Relaxed structures from a DFT study of Zr on Al's site in GaAlAs2 (P-4m2)

They can include metastable forms and reference structures, such as a clean host or a free molecule. Learned potentials proposed many of the starting structures, and made any amorphous part.

A periodic cell (Al11As24Ga12Zr, charge -2, net moment 3 μB), relaxed in HSE06:
48
Lattice="-4.0142 -8.0284 -5.6691 4.0142 -8.0284 5.6691 -8.0284 4.0142 5.6691" pbc="T T T"
Zr -2.306 -5.997 -3.001
Al -1.992 -9.94 -2.802
Al -5.999 -6.045 -2.802
As -2.038 -12 -1.489
As -5.993 -8.038 -1.375
As -1.973 -7.998 -1.359
As -5.965 -4.032 -1.424
As -1.955 -4.009 -1.354
Ga -3.991 -12.063 0.026
Ga -3.954 -8.054 0.046
Ga 0.002 -8.058 0.048
Ga -8.023 -8.007 0.017
Ga -7.966 -3.973 0.011
Ga -3.946 -3.99 0.027
Ga 0.013 -3.955 0.063
As -0.336 -14.07 1.118
As 0.004 -10.092 1.432
As -8.018 -5.996 1.436
As -3.996 -6.013 1.43
As 0.024 -6.012 1.408
As -8.005 -2.001 1.445
As -4.027 -10.072 1.464
As -3.999 -1.986 1.472
As 0.027 -1.935 1.456
Al -1.996 -10.059 2.846
Al 1.994 -10.12 2.847
Al -5.997 -6.014 2.839
Al -1.974 -6.009 2.823
Al 2 -6.018 2.843
Al -6.023 -1.981 2.846
Al -6.029 -10.057 2.859
Al -1.983 -1.983 2.859
As 1.96 -8.074 4.165
As -5.992 -8.027 4.233
As -1.966 -8.019 4.216
As -6.026 -4.006 4.25
As -5.999 -12.063 4.255
As -1.991 -4.008 4.254
As -6.03 0.016 4.268
Ga -8.048 -7.981 5.582
Ga -3.957 -8.068 5.669
Ga 0.019 -8.03 5.692
Ga -4.014 -4.025 5.674
As -4.031 -6.043 7.083
As -0.01 -6.036 7.13
As -4.015 -2.007 7.094
Al -2.031 -6.026 8.503
Ga -4.051 -4.083 11.237

A periodic cell (Al11As24Ga12Zr, charge +1), relaxed in DD-RSH-CAM:
48
Lattice="-4.0142 -8.0284 -5.6691 4.0142 -8.0284 5.6691 -8.0284 4.0142 5.6691" pbc="T T T"
Al -6.063 -6.032 -2.829
Zr -2.002 -6.01 -2.804
As -2.017 -12.048 -1.44
As -2.011 -8.13 -1.35
As -6.024 -8.032 -1.431
As -6.02 -4.019 -1.449
As -2.003 -3.894 -1.342
Ga -4.066 -8.045 0.047
Ga -8.025 -4.061 -0.038
Ga -4.062 -3.996 0.043
As -0.087 -14.054 1.366
As -4.028 -10.055 1.446
As -0.005 -10.044 1.436
As -8.015 -6.028 1.424
As -4.006 -6.019 1.43
As 0.009 -6.014 1.434
As -7.943 -2.007 1.353
As -4.011 -1.992 1.448
As 0.004 -1.98 1.443
Al -6.037 -10.044 2.834
Al -2.016 -10.028 2.836
Al -10.023 -6.048 2.812
Al -6.013 -6.023 2.833
Al -1.997 -6.011 2.833
Al -2 -2.012 2.846
Al -5.998 -2.005 2.863
As -6.027 -12.049 4.231
As -6.028 -8.033 4.225
As -1.991 -8.018 4.224
As 1.987 -8.02 4.226
As -6.017 -4.024 4.239
As -2.008 -4.015 4.238
As -6.022 0.01 4.239
Ga -8.036 -7.991 5.632
Ga -4.006 -7.989 5.621
Ga -0.005 -8.027 5.675
Ga -7.984 -4.017 5.708
Ga -4.009 -4.014 5.667
Ga -0.006 -4.012 5.666
Ga -7.978 0.02 5.713
Ga -4.014 -0.004 5.668
As -4.01 -6.026 7.086
As -0.018 -6.018 7.086
As -4.016 -2.008 7.086
Al -6.018 -5.989 8.476
Al -2.012 -6.021 8.497
Al -6.01 -2.003 8.499
Ga -4.027 -4.048 11.295

A periodic cell (Al11As24Ga12Zr, charge -1, net moment 2 μB), relaxed in DD-RSH-CAM:
48
Lattice="-4.0142 -8.0284 -5.6691 4.0142 -8.0284 5.6691 -8.0284 4.0142 5.6691" pbc="T T T"
Al -6.048 -6.041 -2.86
Zr -2.054 -6.001 -2.865
Al -1.991 -10.007 -2.804
As -2.035 -12.038 -1.466
As -5.983 -4.038 -1.462
As -6.002 -8.021 -1.409
As -1.997 -8.096 -1.329
As -1.979 -3.921 -1.319
Ga -0.034 -12.036 -0.043
Ga 0.01 -8.066 0.047
Ga -8.029 -8.013 -0.003
Ga -7.979 -4.027 -0.029
Ga -4.006 -3.976 0.039
Ga -4.003 -8.057 0.057
Ga 0.023 -3.955 0.056
As -0.148 -14.068 1.304
As -7.931 -2.01 1.345
As 0.014 -10.081 1.445
As -8.023 -6.016 1.434
As -4.014 -6.007 1.433
As 0.01 -6.01 1.409
As -4.041 -10.071 1.468
As -4.002 -1.977 1.47
As 0.027 -1.952 1.463
Al -1.999 -10.047 2.83
Al -6.015 -6.022 2.841
Al -1.988 -6.001 2.812
Al 1.999 -6.015 2.825
Al -6.015 -1.993 2.839
Al -6.048 -10.055 2.852
Al 2.008 -10.057 2.853
Al -1.983 -1.991 2.853
As -6.02 -12.057 4.247
As -6.026 -8.033 4.232
As -1.98 -8.011 4.191
As 1.979 -8.029 4.19
As -6.032 -4.011 4.24
As -2.012 -4.01 4.24
As -6.035 0.011 4.246
Ga 3.977 -8.054 5.618
Ga -3.976 -8.03 5.63
Ga 0.002 -8.032 5.664
Ga -4.025 -4.024 5.67
Ga -0.002 -4.02 5.674
As -4.031 -6.039 7.085
As -0.039 -6.031 7.094
As -4.021 -2.004 7.082
Al -2.035 -6.02 8.502

A periodic cell (Al11As24Ga12Zr, net moment 1 μB), relaxed in DD-RSH-CAM:
48
Lattice="-4.0142 -8.0284 -5.6691 4.0142 -8.0284 5.6691 -8.0284 4.0142 5.6691" pbc="T T T"
Al -6.042 -6.036 -2.853
Zr -2.031 -6.007 -2.803
As -2.028 -12.04 -1.457
As -5.994 -4.033 -1.461
As -6.013 -8.02 -1.421
As -2 -8.141 -1.308
As -1.994 -3.882 -1.302
Ga 0.036 -8.056 0.05
Ga -7.997 -4.045 -0.047
Ga -4.04 -8.057 0.059
Ga -4.041 -3.978 0.052
Ga 0.041 -3.968 0.057
As -0.111 -14.056 1.313
As -7.944 -2.015 1.326
As 0.01 -10.068 1.444
As -8.025 -6.021 1.422
As -4.015 -6.013 1.435
As 0.014 -6.012 1.425
As -4.033 -10.065 1.464
As -4.019 -1.978 1.468
As 0.009 -1.963 1.461
Al -6.043 -10.051 2.846
Al -2.002 -10.042 2.834
Al -10.022 -6.019 2.834
Al -6.021 -6.02 2.832
Al -1.993 -6.004 2.82
Al -6.027 -1.998 2.85
Al -2 -1.997 2.855
As -6.025 -12.062 4.23
As -6.026 -8.028 4.222
As -1.981 -8.015 4.2
As 1.985 -8.028 4.209
As -6.026 -4.016 4.237
As -2.009 -4.012 4.238
As -6.031 0.009 4.242
Ga -8.051 -8.003 5.617
Ga -3.986 -8.015 5.616
Ga -0.002 -8.032 5.667
Ga -4.017 -4.02 5.664
Ga -0.003 -4.012 5.669
Ga -4.016 0.003 5.665
As -4.018 -6.035 7.079
As -0.019 -6.025 7.084
As -4.016 -2.009 7.083
Al -6.013 -6.017 8.495
Al -2.019 -6.027 8.491
Al -6.016 -2.003 8.495
Ga -4.038 -4.045 11.286

A periodic cell (Al11As24Ga12Zr, charge -3), relaxed in DD-RSH-CAM:
48
Lattice="-4.0142 -8.0284 -5.6691 4.0142 -8.0284 5.6691 -8.0284 4.0142 5.6691" pbc="T T T"
Zr -2.191 -5.973 -2.968
Al -2.014 -9.916 -2.8
Al -6.061 -6.047 -2.848
As -2.043 -11.994 -1.504
As -5.958 -4.039 -1.467
As -5.991 -8.019 -1.39
As -1.98 -7.981 -1.352
As -1.966 -3.997 -1.316
Ga -8.033 -8.012 0.007
Ga -7.956 -4.026 -0.012
Ga -0.005 -8.069 0.084
Ga -3.955 -8.037 0.088
Ga -3.976 -3.98 0.076
Ga 0.024 -3.947 0.093
As -0.269 -14.089 1.197
As -4.043 -10.081 1.449
As 0.001 -10.114 1.434
As -8.058 -6.018 1.431
As 0.008 -6.004 1.408
As -8.01 -2.011 1.361
As -4.048 -5.999 1.457
As -4.053 -1.952 1.466
As -0.007 -1.926 1.467
Al 2 -10.153 2.837
Al -6.048 -10.056 2.831
Al -1.999 -10.064 2.814
Al -6.049 -6.023 2.84
Al -1.994 -6.001 2.797
Al 1.987 -6.014 2.836
Al -6.071 -1.993 2.847
Al -2.019 -1.976 2.852
As 1.979 -8.082 4.139
As -6.005 -12.06 4.221
As -6.02 -8.036 4.212
As -1.975 -8.019 4.158
As -6.056 -4.017 4.239
As -2.012 -4.01 4.228
As -6.045 0.018 4.242
Ga -8.059 -8.006 5.604
Ga -3.959 -8.04 5.637
Ga 0.015 -8.027 5.645
Ga -4.033 -4.027 5.666
Ga 0.011 -4.026 5.672
As -4.05 -6.037 7.067
As -0.047 -6.038 7.082
As -4.037 -2.01 7.076
Al -2.048 -6.02 8.479
Ga -4.043 -4.084 11.248

A periodic cell (Al11As24Ga12Zr, charge -2, net moment 3 μB), relaxed in DD-RSH-CAM:
48
Lattice="-4.0142 -8.0284 -5.6691 4.0142 -8.0284 5.6691 -8.0284 4.0142 5.6691" pbc="T T T"
Zr -2.303 -5.996 -2.993
Al -1.993 -9.942 -2.804
Al -6.003 -6.045 -2.8
As -2.039 -12 -1.495
As -5.99 -8.039 -1.38
As -1.971 -8.001 -1.363
As -5.968 -4.03 -1.43
As -1.951 -4.006 -1.357
Ga -3.992 -12.061 0.025
Ga -3.955 -8.054 0.045
Ga 0.007 -8.056 0.046
Ga -8.023 -8.006 0.015
Ga -7.965 -3.973 0.013
Ga -3.949 -3.991 0.025
Ga 0.018 -3.958 0.064
As -0.338 -14.07 1.125
As 0.001 -10.09 1.434
As -8.018 -5.998 1.442
As -3.996 -6.012 1.433
As 0.024 -6.014 1.416
As -4.028 -10.071 1.469
As -8.008 -2.001 1.454
As -4 -1.991 1.478
As 0.024 -1.934 1.458
Al -1.998 -10.056 2.847
Al 1.992 -10.118 2.845
Al -5.996 -6.015 2.839
Al -1.976 -6.008 2.825
Al 2.005 -6.018 2.843
Al -6.023 -1.982 2.847
Al -6.03 -10.056 2.86
Al -1.984 -1.985 2.86
As 1.956 -8.073 4.159
As -5.99 -8.027 4.228
As -1.964 -8.019 4.212
As -6.022 -4.007 4.244
As -1.992 -4.008 4.25
As -5.994 -12.062 4.251
As -6.03 0.017 4.26
Ga -8.047 -7.982 5.579
Ga -3.957 -8.069 5.669
Ga 0.019 -8.032 5.693
Ga -4.012 -4.027 5.676
As -4.033 -6.046 7.09
As -0.012 -6.035 7.134
As -4.013 -2.004 7.096
Al -2.031 -6.023 8.503
Ga -4.051 -4.082 11.232
